Relaxed crystal structures

CuPdO2 (Pmna), relaxed in PBE:
{"group": "Pmna", "cell": {"a": 5.272, "b": 4.251, "c": 4.28}, "sites": [["Cu", "2a", 0, 0, 0], ["Pd", "2c", 0, 0.5, 0.5], ["O", "4g", 0.25, 0.2355, 0.25]]}

CuPtO2 (Pmmm), relaxed in PBE:
{"group": "Pmmm", "cell": {"a": 2.988, "b": 3.123, "c": 5.277}, "sites": [["Cu", "1b", 0.5, 0, 0], ["Pt", "1g", 0, 0.5, 0.5], ["O", "2q", 0, 0, 0.2485]]}

AgCuO2 (Pmna), relaxed in PBE:
{"group": "Pmna", "cell": {"a": 5.247, "b": 4.755, "c": 4.17}, "sites": [["Cu", "2a", 0, 0, 0], ["Ag", "2c", 0, 0.5, 0.5], ["O", "4g", 0.25, 0.199, 0.25]]}
